Relaxed structures from a DFT study of a vacancy of In beside a vacancy of Se in free-standing monolayer InSe

They can include metastable forms and reference structures, such as a clean host or a free molecule. Learned potentials proposed many of the starting structures, and made any amorphous part.

A slab (71 In and 71 Se atoms, charge +1), relaxed in HSE06:
142
Lattice="24.2335 0 0 -12.1167 20.9868 0 0 0 21" pbc="T T F"
Se 20.111 2.402 7.595
Se 8.005 16.219 7.63
Se 5.919 19.77 7.582
Se 10.038 19.771 7.696
Se 16.101 2.336 7.788
Se -2.014 5.878 7.797
Se 18.156 5.862 7.839
Se 6.035 12.763 7.829
Se 10.106 12.795 7.831
Se 3.981 16.273 7.765
Se 12.22 16.276 7.757
Se 1.946 19.805 7.803
Se 12.069 2.324 7.859
Se 10.073 5.811 7.895
Se 14.114 5.834 7.85
Se -4.044 9.338 7.872
Se 0 9.293 7.904
Se 4.021 9.262 7.913
Se 8.067 9.292 7.881
Se 12.115 9.316 7.867
Se 16.149 9.335 7.86
Se -6.059 12.83 7.887
Se -2.033 12.813 7.881
Se 1.995 12.782 7.855
Se 14.16 12.814 7.872
Se -8.086 16.344 7.928
Se -4.078 16.328 7.929
Se -0.044 16.3 7.851
Se -2.082 19.811 7.902
Se 4.008 2.253 8.003
Se 8.027 2.307 7.956
Se 1.995 5.737 7.971
Se 6.034 5.782 7.959
Se -6.159 19.816 7.993
Se -0.081 2.084 8.351
Se -10.286 19.85 8.361
In 20.039 0 8.738
In 10.056 17.343 8.812
In 22.061 3.53 8.919
In 6.04 17.463 8.912
In 18.131 3.495 9.005
In 8.062 13.965 9.035
In 4.002 20.956 8.988
In 14.096 3.496 9.084
In 12.101 6.993 9.128
In 16.122 7.011 9.105
In 20.177 7.009 9.092
In -2.025 10.494 9.136
In 2.019 10.48 9.146
In 6.055 10.463 9.131
In 10.094 10.481 9.114
In 14.129 10.493 9.126
In 18.157 10.502 9.127
In -0.006 13.979 9.119
In 4.027 13.966 9.069
In 12.121 13.985 9.08
In 1.996 17.468 9.056
In -0.038 20.975 9.112
In 2.017 3.42 9.206
In 6.034 3.465 9.233
In 10.076 3.484 9.156
In -0.019 6.978 9.153
In 4.032 6.96 9.2
In 8.076 6.983 9.166
In -8.075 13.998 9.152
In -4.045 13.986 9.155
In -6.085 17.475 9.235
In -2.035 17.474 9.15
In -4.089 20.95 9.2
In 14.118 17.351 9.308
In -8.077 20.975 9.419
In 11.734 20.654 9.49
In 20.247 0.069 11.502
In 10.23 17.494 11.587
In 21.696 3.796 11.671
In 6.126 17.511 11.715
In 18.123 3.48 11.823
In 8.128 14.068 11.841
In 4.121 20.959 11.792
In 14.127 3.495 11.883
In -4.069 7.044 11.909
In 12.12 7.004 11.929
In 16.133 7.007 11.904
In -2.005 10.499 11.934
In 2.038 10.509 11.944
In 6.098 10.532 11.931
In 10.109 10.516 11.913
In 14.131 10.511 11.926
In 18.162 10.504 11.927
In 0.026 13.992 11.92
In 4.072 14.009 11.867
In 12.13 14.046 11.887
In -1.984 17.475 11.949
In 2.06 17.484 11.854
Se 10.679 20.227 11.891
In 0.045 20.974 11.91
In 6.127 3.485 12.046
In 10.125 3.493 11.954
In 2.496 3.686 11.95
In 0.006 6.988 11.951
In 4.093 7.045 12.009
In 8.106 7.014 11.966
In -8.064 14.012 11.955
In -4.021 13.98 11.955
In -6.043 17.473 12.042
In -4.014 20.944 12.001
In -10.05 17.564 12.101
In -8.084 20.906 12.204
Se 6.258 19.855 12.945
Se 8.193 16.482 12.982
Se 20.186 2.243 13.063
Se 16.172 2.29 13.086
Se 18.174 5.792 13.115
Se 6.115 12.898 13.123
Se 10.1 12.869 13.124
Se 4.14 16.374 13.056
Se 12.035 16.383 13.14
Se 2.123 19.82 13.098
Se 12.155 2.316 13.178
Se -2.034 5.808 13.213
Se 10.119 5.829 13.206
Se 14.145 5.812 13.164
Se -4.036 9.326 13.184
Se 0.013 9.312 13.192
Se 12.116 9.337 13.178
Se 16.152 9.322 13.178
Se 4.069 9.375 13.218
Se 8.099 9.356 13.196
Se -6.045 12.808 13.2
Se -1.982 12.815 13.193
Se 2.067 12.849 13.166
Se 14.119 12.848 13.166
Se -3.981 16.296 13.226
Se 0.072 16.324 13.164
Se -1.942 19.807 13.204
Se -10.178 19.875 13.191
Se 8.137 2.311 13.251
Se 6.092 5.85 13.252
Se 2.021 5.859 13.291
Se -8.042 16.28 13.29
Se -5.962 19.784 13.337
Se 4.117 2.342 13.418

A slab (71 In and 71 Se atoms, charge +1), relaxed in HSE06:
142
Lattice="24.2335 0 0 -12.1167 20.9868 0 0 0 21" pbc="T T F"
Se 4.132 2.407 7.593
Se -7.997 16.225 7.629
Se -5.912 19.775 7.582
Se -10.034 19.777 7.697
Se 8.141 2.341 7.786
Se 10.128 5.839 7.849
Se 2.022 5.883 7.795
Se 6.086 5.867 7.839
Se -6.026 12.767 7.829
Se 14.137 12.799 7.829
Se -3.973 16.277 7.765
Se 0.052 16.304 7.85
Se 12.023 16.279 7.751
Se -1.938 19.809 7.801
Se 12.174 2.328 7.858
Se 14.17 5.816 7.894
Se -4.011 9.266 7.915
Se 0.008 9.298 7.905
Se 4.051 9.342 7.872
Se 8.093 9.339 7.859
Se 12.128 9.321 7.866
Se 16.176 9.296 7.88
Se -1.987 12.786 7.856
Se 2.04 12.817 7.88
Se 6.067 12.834 7.886
Se 10.082 12.818 7.87
Se 4.086 16.332 7.928
Se 8.092 16.347 7.922
Se 2.09 19.815 7.9
Se 16.216 2.311 7.954
Se 20.234 2.259 7.999
Se -1.985 5.742 7.971
Se 18.209 5.787 7.959
Se 6.166 19.82 7.989
Se 0.091 2.085 8.365
Se 10.295 19.857 8.367
In 4.199 0.005 8.736
In 14.184 17.349 8.811
In 2.183 3.536 8.918
In -6.032 17.468 8.912
In 6.111 3.5 9.003
In -8.054 13.969 9.034
In -3.994 20.961 8.987
In 10.146 3.501 9.082
In 4.064 7.012 9.092
In 8.119 7.015 9.105
In 12.141 6.997 9.126
In -2.01 10.484 9.148
In 2.033 10.498 9.136
In 6.084 10.505 9.126
In 10.113 10.497 9.124
In 14.149 10.485 9.113
In 18.187 10.467 9.131
In -4.019 13.971 9.069
In 0.015 13.983 9.119
In 8.084 14.002 9.149
In 12.121 13.99 9.078
In -1.988 17.472 9.055
In 2.043 17.478 9.149
In 0.046 20.979 9.11
In 22.225 3.425 9.204
In 14.167 3.489 9.154
In 18.209 3.469 9.231
In -4.022 6.963 9.201
In 0.028 6.983 9.155
In 16.167 6.987 9.166
In 4.053 13.989 9.154
In 6.093 17.479 9.232
In 4.098 20.954 9.198
In 10.123 17.35 9.3
In 8.081 20.981 9.415
In -11.725 20.65 9.504
In 4 0.079 11.501
In 14.014 17.496 11.587
In 2.555 3.805 11.668
In -6.117 17.517 11.714
In 6.12 3.484 11.821
In -8.119 14.071 11.839
In -4.11 20.964 11.79
In 10.115 3.499 11.881
In 21.742 3.692 11.948
In 4.077 7.048 11.909
In 8.109 7.011 11.903
In 12.122 7.008 11.928
In -2.029 10.513 11.946
In 2.013 10.502 11.935
In 6.081 10.508 11.925
In 10.111 10.515 11.924
In 14.134 10.521 11.912
In 18.144 10.536 11.931
In -4.063 14.014 11.867
In -0.018 13.996 11.919
In 12.113 14.051 11.885
In -2.051 17.488 11.852
In 1.992 17.479 11.948
Se -10.661 20.225 11.897
In -0.036 20.979 11.908
In 14.117 3.498 11.952
In 18.114 3.489 12.044
In 0.004 6.992 11.953
In 16.136 7.018 11.965
In 20.151 7.049 12.01
In 4.03 13.984 11.953
In 8.073 14.017 11.953
In 6.052 17.478 12.04
In 4.024 20.948 11.999
In 10.057 17.566 12.092
In 8.089 20.913 12.2
Se -6.247 19.861 12.944
Se -8.183 16.485 12.98
Se 4.058 2.249 13.065
Se 8.071 2.295 13.085
Se 6.068 5.796 13.114
Se -6.106 12.901 13.123
Se 14.142 12.874 13.122
Se -4.132 16.378 13.055
Se 12.205 16.388 13.137
Se -2.113 19.824 13.096
Se 12.087 2.32 13.176
Se 16.105 2.315 13.249
Se 2.045 5.813 13.216
Se 10.097 5.816 13.162
Se 14.123 5.833 13.205
Se -0.004 9.316 13.194
Se 4.046 9.331 13.183
Se 8.091 9.326 13.176
Se 12.126 9.342 13.176
Se -4.06 9.379 13.219
Se 16.143 9.36 13.195
Se 1.991 12.819 13.192
Se 6.055 12.813 13.198
Se -2.058 12.854 13.167
Se 10.124 12.852 13.164
Se -0.063 16.329 13.163
Se 3.99 16.3 13.223
Se 1.951 19.811 13.201
Se 10.192 19.883 13.171
Se -2.012 5.863 13.293
Se 18.15 5.853 13.251
Se 8.051 16.285 13.288
Se 5.971 19.788 13.336
Se 20.124 2.347 13.418

A slab (71 In and 71 Se atoms, charge +1), relaxed in HSE06:
142
Lattice="24.2335 0 0 -12.1167 20.9868 0 0 0 21" pbc="T T F"
Se -8.038 16.286 7.729
Se 8.039 16.287 7.73
Se 12.116 16.255 7.678
Se -6.047 19.8 7.743
Se 6.047 19.8 7.743
Se 4.033 2.36 7.788
Se 20.201 2.359 7.788
Se 10.086 12.805 7.842
Se 14.147 12.805 7.842
Se -4.027 16.304 7.836
Se 0 16.302 7.844
Se 4.027 16.304 7.836
Se -2.019 19.818 7.844
Se 2.018 19.818 7.844
Se 8.067 2.333 7.872
Se 12.116 2.335 7.852
Se 16.165 2.333 7.87
Se -1.986 5.793 7.929
Se 1.987 5.795 7.927
Se 6.043 5.829 7.92
Se 10.091 5.832 7.874
Se 14.142 5.832 7.873
Se 18.19 5.83 7.918
Se -4.023 9.297 7.914
Se 0 9.286 7.942
Se 4.024 9.297 7.915
Se 8.07 9.316 7.872
Se 12.117 9.322 7.864
Se 16.164 9.316 7.872
Se -6.043 12.797 7.857
Se -2.011 12.795 7.876
Se 2.011 12.795 7.876
Se 6.043 12.798 7.857
Se -10.285 19.865 8.167
Se 10.286 19.867 8.168
Se 0.001 1.973 8.734
In 10.094 17.356 8.986
In 14.14 17.356 8.983
In -6.072 17.482 9.038
In 6.072 17.482 9.038
In -8.038 20.979 9.006
In 8.037 20.979 9.006
In 2.098 3.476 9.139
In 6.046 3.476 9.124
In 10.102 3.497 9.114
In 14.131 3.497 9.113
In 18.187 3.476 9.12
In 22.135 3.473 9.143
In 8.088 7.002 9.143
In 12.117 6.999 9.125
In 16.145 7.002 9.142
In 6.063 10.486 9.135
In 10.096 10.491 9.115
In 14.137 10.491 9.114
In 18.171 10.485 9.134
In -8.069 13.999 9.072
In -4.035 13.982 9.107
In 0 13.985 9.123
In 4.035 13.982 9.108
In 8.07 13.999 9.072
In 12.116 14 9.056
In -2.016 17.479 9.091
In 2.016 17.479 9.091
In -4.064 20.957 9.077
In 0 20.984 9.1
In 4.064 20.957 9.076
In -4.03 6.981 9.172
In 0.001 6.978 9.209
In 4.03 6.982 9.174
In -2.021 10.492 9.165
In 2.021 10.491 9.164
In 12.117 20.551 10.096
In 4.077 0.053 11.772
In 20.154 0.052 11.772
In -6.089 17.51 11.846
In 6.088 17.509 11.846
In 10.133 17.478 11.766
In 14.101 17.473 11.763
In 12.116 -0.001 11.899
In 6.121 3.487 11.942
In 10.118 3.504 11.912
In 14.114 3.504 11.911
In 18.109 3.488 11.938
In 2.574 3.789 11.866
In 21.66 3.785 11.869
In 8.103 7.02 11.941
In 12.117 7.013 11.928
In 16.13 7.02 11.94
In 6.09 10.533 11.934
In 10.105 10.522 11.914
In 14.128 10.522 11.913
In 18.144 10.532 11.934
In -4.048 14.008 11.906
In 0 14.006 11.924
In 4.047 14.008 11.906
In -8.098 14.058 11.879
In 8.098 14.058 11.879
In 12.116 14.057 11.864
In -2.022 17.49 11.889
In 2.021 17.49 11.889
In -4.071 20.958 11.883
In 4.07 20.958 11.883
In 0.001 6.996 12.009
In -4.077 7.063 11.986
In 4.076 7.063 11.989
In -2.022 10.519 11.963
In 2.021 10.519 11.962
Se -10.44 20.085 12.313
Se 10.438 20.088 12.314
Se 10.108 12.875 13.128
Se 14.125 12.875 13.127
Se -8.124 16.409 13.123
Se -4.072 16.356 13.124
Se 4.071 16.356 13.124
Se 8.124 16.41 13.123
Se 12.117 16.392 13.131
Se -6.125 19.828 13.132
Se -2.036 19.823 13.14
Se 2.035 19.823 13.139
Se 6.122 19.827 13.133
Se 8.107 2.303 13.163
Se 12.116 2.324 13.174
Se 16.125 2.303 13.162
Se 6.08 5.828 13.194
Se 10.106 5.827 13.185
Se 14.127 5.827 13.184
Se 18.153 5.827 13.193
Se -0.001 9.337 13.225
Se 12.117 9.349 13.174
Se -4.062 9.374 13.221
Se 4.061 9.375 13.221
Se 8.094 9.351 13.191
Se 16.139 9.351 13.191
Se -6.089 12.876 13.156
Se -2.028 12.856 13.189
Se 2.028 12.856 13.189
Se 6.089 12.877 13.156
Se 0 16.342 13.16
Se 4.111 2.28 13.278
Se 20.118 2.28 13.277
Se -2.04 5.867 13.32
Se 2.039 5.867 13.322

A slab (71 In and 71 Se atoms, net moment 1 μB), relaxed in HSE06:
142
Lattice="24.2335 0 0 -12.1167 20.9868 0 0 0 21" pbc="T T F"
Se 5.918 19.781 7.623
Se 20.175 2.428 7.723
Se 7.994 16.204 7.665
Se 10.007 19.737 7.673
Se 12.227 16.25 7.79
Se 3.981 16.286 7.818
Se 12.075 2.337 7.949
Se 16.135 2.353 7.877
Se 14.123 5.828 7.937
Se -1.997 5.851 7.924
Se 18.173 5.859 7.91
Se -4.029 9.33 7.944
Se 8.057 9.28 7.947
Se 12.115 9.299 7.937
Se 16.16 9.32 7.936
Se -6.05 12.819 7.947
Se -2.032 12.827 7.946
Se 1.995 12.799 7.915
Se 6.029 12.757 7.883
Se 10.102 12.775 7.881
Se 14.166 12.791 7.925
Se -0.043 16.319 7.912
Se 1.953 19.825 7.869
Se 8.012 2.317 8.023
Se 1.968 5.751 8.04
Se 6.017 5.781 8.01
Se 10.067 5.805 7.975
Se -0.003 9.313 7.959
Se 4.009 9.266 7.973
Se -8.08 16.327 7.981
Se -4.077 16.337 7.986
Se -6.16 19.819 8.041
Se -2.083 19.827 7.965
Se 3.983 2.252 8.077
Se -0.079 2.063 8.183
Se -10.27 19.811 8.334
In 20.051 -0.001 8.786
In 10.057 17.338 8.823
In 6.047 17.479 8.954
In 18.181 3.501 9.106
In 22.159 3.496 9.112
In 4.03 13.978 9.121
In 8.06 13.959 9.081
In 12.122 13.968 9.122
In 2.001 17.486 9.114
In 4.02 20.967 9.057
In 10.06 3.478 9.238
In 14.121 3.49 9.174
In -4.038 6.996 9.181
In 8.051 6.966 9.233
In 12.102 6.977 9.204
In 16.149 6.993 9.185
In -6.058 10.49 9.195
In -2.019 10.502 9.204
In 2.011 10.49 9.207
In 6.041 10.457 9.191
In 10.088 10.465 9.174
In 14.136 10.475 9.191
In -8.071 13.982 9.204
In -4.046 13.995 9.214
In -0.006 13.995 9.18
In -2.039 17.49 9.21
In -0.037 20.981 9.183
In 1.939 3.394 9.25
In 6.001 3.467 9.303
In -0.021 7.009 9.256
In 4.008 6.951 9.26
In 14.115 17.35 9.341
In -6.089 17.484 9.287
In -4.102 20.96 9.262
In 11.74 20.692 9.393
In -8.107 20.957 9.459
In 20.325 0.101 11.539
In 10.254 17.509 11.591
In 6.149 17.548 11.755
Se 10.763 20.23 11.835
In 18.301 3.484 11.912
In -1.751 3.569 11.928
In 4.082 14.036 11.917
In 12.128 14.027 11.927
In 8.132 14.073 11.884
In 2.072 17.513 11.911
In 4.166 20.984 11.859
In 12.163 0 11.979
In 10.074 3.482 12.038
In 14.176 3.482 11.973
In -4.013 6.993 11.983
In 8.065 6.986 12.033
In 12.118 6.982 12.005
In 16.171 6.98 11.984
In -6.046 10.487 11.994
In -2.008 10.523 12.003
In 2.039 10.536 12.005
In 6.078 10.524 11.99
In 10.098 10.497 11.972
In 14.138 10.491 11.989
In -8.058 13.997 12.005
In -4.029 14.003 12.013
In 0.028 14.019 11.979
In -1.992 17.501 12.008
In 1.79 3.537 12.071
In 5.952 3.48 12.105
In 4.034 7.006 12.06
In -0.002 7.064 12.057
In -6.063 17.5 12.094
In -10.054 17.552 12.136
In -4.05 20.967 12.063
In -8.166 20.923 12.246
Se 20.413 2.274 13.042
Se 8.216 16.496 13.002
Se 6.314 19.88 12.988
Se 16.262 2.309 13.143
Se 4.162 16.403 13.099
Se 12.151 2.328 13.239
Se 14.157 5.809 13.238
Se 18.211 5.79 13.207
Se -4.019 9.32 13.244
Se 8.083 9.343 13.249
Se 12.113 9.327 13.238
Se 16.163 9.313 13.238
Se 14.118 12.837 13.215
Se 2.077 12.887 13.219
Se 6.119 12.906 13.168
Se 10.097 12.859 13.168
Se 0.075 16.357 13.216
Se 12.027 16.367 13.162
Se 2.143 19.846 13.153
Se 8.038 2.331 13.297
Se 3.849 2.383 13.329
Se -2 5.837 13.278
Se 6.044 5.841 13.316
Se 10.099 5.826 13.274
Se 1.982 5.865 13.32
Se 0.016 9.396 13.285
Se 4.054 9.37 13.264
Se -6.04 12.805 13.256
Se -1.986 12.853 13.25
Se -8.045 16.266 13.329
Se -3.995 16.324 13.277
Se -10.178 19.811 13.308
Se -1.96 19.832 13.26
Se -6.012 19.813 13.377

A slab (71 In and 71 Se atoms, net moment 1 μB), relaxed in HSE06:
142
Lattice="24.2335 0 0 -12.1167 20.9868 0 0 0 21" pbc="T T F"
Se 12.117 16.215 7.651
Se -8.018 16.258 7.72
Se 8.019 16.258 7.721
Se -6.035 19.8 7.734
Se 6.038 19.799 7.736
Se 3.99 2.376 7.843
Se 20.246 2.376 7.846
Se -4.021 16.308 7.849
Se 4.023 16.308 7.85
Se 8.045 2.344 7.912
Se 12.118 2.345 7.903
Se 16.191 2.344 7.913
Se 6.027 5.826 7.94
Se 10.085 5.822 7.918
Se 14.15 5.822 7.918
Se 18.208 5.825 7.941
Se -4.009 9.282 7.943
Se 4.011 9.283 7.943
Se 8.061 9.299 7.902
Se 12.118 9.3 7.894
Se 16.174 9.298 7.902
Se -6.032 12.781 7.87
Se -2.008 12.802 7.894
Se 2.01 12.802 7.894
Se 6.033 12.781 7.87
Se 10.081 12.778 7.853
Se 14.154 12.778 7.853
Se 0.001 16.316 7.863
Se -2.019 19.832 7.869
Se 2.021 19.832 7.869
Se -1.964 5.772 7.995
Se 1.967 5.773 7.994
Se 0.001 9.29 7.962
Se -10.257 19.818 8.1
Se 10.259 19.818 8.105
Se 0.001 1.899 8.505
In 10.091 17.329 8.947
In 14.145 17.332 8.945
In -6.074 17.49 9.036
In 6.076 17.488 9.04
In -8.042 20.968 8.993
In 8.043 20.969 8.995
In 12.117 0.001 9.133
In 10.091 10.469 9.136
In 14.145 10.469 9.136
In -8.061 13.981 9.077
In -4.033 13.985 9.12
In 0.001 13.995 9.139
In 4.035 13.985 9.121
In 8.062 13.981 9.079
In 12.118 13.978 9.053
In -2.017 17.492 9.109
In 2.019 17.492 9.11
In -4.077 20.963 9.102
In 4.079 20.962 9.101
In 2.01 3.429 9.23
In 22.227 3.428 9.231
In 6.006 3.479 9.167
In 10.084 3.487 9.163
In 14.151 3.487 9.163
In 18.229 3.479 9.17
In -4.008 6.96 9.215
In 4.01 6.961 9.216
In 8.064 6.982 9.176
In 12.118 6.979 9.164
In 16.171 6.982 9.175
In -6.045 10.469 9.157
In -2.012 10.492 9.187
In 2.014 10.493 9.187
In 6.047 10.47 9.157
In 0.001 6.99 9.273
In 12.118 20.579 9.982
In 10.145 17.469 11.723
In 14.088 17.468 11.721
In 4.035 0.08 11.755
In 20.2 0.078 11.758
In -6.108 17.536 11.844
In 6.109 17.536 11.848
In 12.117 0.009 11.931
In 10.099 10.502 11.933
In 14.136 10.502 11.933
In -4.056 14.027 11.917
In 0.001 14.027 11.94
In 4.057 14.026 11.918
In 12.118 14.044 11.86
In -8.096 14.054 11.883
In 8.097 14.053 11.884
In -2.03 17.513 11.907
In 2.031 17.514 11.908
In -4.106 20.979 11.909
In 4.106 20.979 11.908
In 5.949 3.492 11.974
In 10.071 3.49 11.962
In 14.163 3.49 11.962
In 18.285 3.493 11.977
In -1.829 3.599 12.043
In 1.819 3.596 12.044
In -4.02 7.01 12.019
In 4.022 7.009 12.019
In 8.068 6.995 11.975
In 12.118 6.991 11.965
In 16.167 6.995 11.974
In -6.069 10.519 11.955
In -2.026 10.54 11.984
In 2.028 10.54 11.985
In 6.07 10.519 11.956
In 0.002 7.066 12.075
Se -10.47 20.071 12.235
Se 10.469 20.069 12.241
Se 10.109 12.866 13.129
Se 14.127 12.866 13.129
Se -8.14 16.413 13.105
Se -4.09 16.379 13.126
Se 4.09 16.378 13.128
Se 8.142 16.411 13.107
Se 12.118 16.383 13.109
Se -6.167 19.845 13.135
Se 6.166 19.846 13.137
Se 3.882 2.315 13.188
Se 8.015 2.32 13.172
Se 12.117 2.332 13.198
Se 16.219 2.319 13.173
Se 20.351 2.314 13.192
Se 6.046 5.822 13.235
Se 10.092 5.823 13.217
Se 14.143 5.823 13.217
Se 18.189 5.824 13.236
Se 8.084 9.342 13.208
Se 12.118 9.339 13.195
Se 16.151 9.342 13.208
Se -4.047 9.367 13.232
Se 4.049 9.367 13.232
Se -6.089 12.878 13.164
Se -2.035 12.889 13.201
Se 2.036 12.889 13.202
Se 6.09 12.878 13.165
Se 0 16.367 13.172
Se -2.052 19.844 13.156
Se 2.053 19.844 13.157
Se -2.003 5.892 13.349
Se 2.005 5.893 13.348
Se 0.001 9.417 13.272

A slab (71 In and 71 Se atoms, charge -1), relaxed in HSE06:
142
Lattice="24.2335 0 0 -12.1167 20.9868 0 0 0 21" pbc="T T F"
Se 5.933 19.798 7.64
Se 20.223 2.451 7.739
Se 7.994 16.209 7.658
Se 10.005 19.744 7.677
Se 12.225 16.247 7.785
Se 3.984 16.299 7.815
Se 16.154 2.363 7.905
Se -1.991 5.818 7.918
Se 14.127 5.823 7.95
Se 18.183 5.849 7.924
Se -4.03 9.326 7.934
Se -0.007 9.315 7.944
Se 8.054 9.272 7.942
Se 12.114 9.29 7.94
Se 16.161 9.309 7.937
Se -6.051 12.818 7.94
Se -2.034 12.836 7.934
Se 1.993 12.811 7.899
Se 6.028 12.762 7.873
Se 10.099 12.769 7.876
Se 14.164 12.783 7.921
Se -0.043 16.332 7.91
Se 1.959 19.838 7.877
Se 3.948 2.267 8.044
Se 8 2.324 8.036
Se 12.077 2.343 7.965
Se 1.961 5.742 7.993
Se 6.006 5.773 8.008
Se 10.064 5.802 7.982
Se 4.007 9.271 7.955
Se -8.084 16.326 7.977
Se -4.081 16.346 7.983
Se -6.171 19.828 8.048
Se -2.085 19.837 7.968
Se -0.08 2.113 8.237
Se -10.273 19.806 8.315
In 20.071 0.041 8.798
In 10.059 17.352 8.819
In 6.055 17.492 8.953
In 18.236 3.487 9.125
In 4.028 13.985 9.108
In 8.058 13.964 9.071
In 12.12 13.967 9.114
In 2.003 17.496 9.113
In 4.032 20.974 9.071
In 12.08 -0.001 9.191
In 10.049 3.475 9.248
In 14.132 3.487 9.191
In 3.964 6.936 9.23
In -3.998 6.978 9.172
In -0.018 6.981 9.23
In 8.03 6.954 9.23
In 12.1 6.967 9.211
In 16.166 6.98 9.193
In -6.051 10.482 9.188
In -2.017 10.499 9.187
In 2.004 10.489 9.184
In 6.031 10.453 9.177
In 10.081 10.456 9.169
In 14.139 10.466 9.188
In -8.072 13.982 9.196
In -4.048 13.999 9.204
In -0.007 14 9.167
In -2.043 17.499 9.207
In 5.947 3.449 9.295
In 22.147 3.52 9.313
In 14.111 17.366 9.333
In -6.099 17.494 9.283
In -4.113 20.966 9.265
In 3.98 0.011 9.441
In 1.974 3.435 9.396
In 11.75 20.757 9.368
In 20.361 0.129 11.556
In 10.259 17.519 11.582
In 6.156 17.557 11.754
Se 10.786 20.211 11.823
In 16.297 0.005 11.871
In 18.394 3.464 11.935
In 4.08 14.041 11.904
In 12.125 14.02 11.918
In 8.13 14.075 11.874
In 2.074 17.522 11.91
In 12.159 0.004 11.988
In 10.048 3.477 12.047
In 14.191 3.477 11.99
In -3.97 6.968 11.973
In 3.978 6.977 12.031
In 8.035 6.969 12.029
In 12.114 6.97 12.01
In 16.192 6.963 11.99
In -0.007 7.055 12.039
In -6.038 10.479 11.985
In -2.011 10.525 11.986
In 2.034 10.537 11.982
In 6.065 10.517 11.975
In 10.088 10.485 11.966
In 14.141 10.479 11.985
In -8.058 13.99 11.995
In -4.032 14.008 12.003
In 0.026 14.025 11.967
In -1.999 17.511 12.005
In -1.492 3.472 12.106
In 5.843 3.46 12.101
In -10.058 17.547 12.13
In -6.075 17.508 12.088
In -4.07 20.976 12.064
In 1.516 3.462 12.185
In -8.21 20.951 12.235
Se 8.221 16.493 12.995
Se 6.328 19.882 12.987
Se 16.292 2.318 13.144
Se 20.481 2.261 13.096
Se 4.164 16.406 13.091
Se 12.143 2.332 13.243
Se 14.16 5.81 13.245
Se 18.235 5.788 13.207
Se -4.016 9.32 13.226
Se 8.07 9.335 13.238
Se 12.108 9.323 13.234
Se 16.168 9.308 13.233
Se 4.045 9.363 13.234
Se -6.04 12.804 13.244
Se 14.117 12.828 13.205
Se -1.989 12.862 13.235
Se 2.076 12.893 13.202
Se 6.115 12.904 13.152
Se 10.091 12.85 13.157
Se 0.071 16.363 13.207
Se 12.024 16.353 13.154
Se 2.144 19.851 13.157
Se 7.99 2.341 13.281
Se 3.756 2.378 13.344
Se 6.008 5.833 13.294
Se 10.084 5.826 13.275
Se -1.99 5.858 13.289
Se 1.964 5.874 13.319
Se 0.014 9.409 13.258
Se -8.048 16.254 13.321
Se -4.002 16.33 13.269
Se -1.972 19.839 13.26
Se -10.158 19.772 13.358
Se -6.039 19.821 13.36
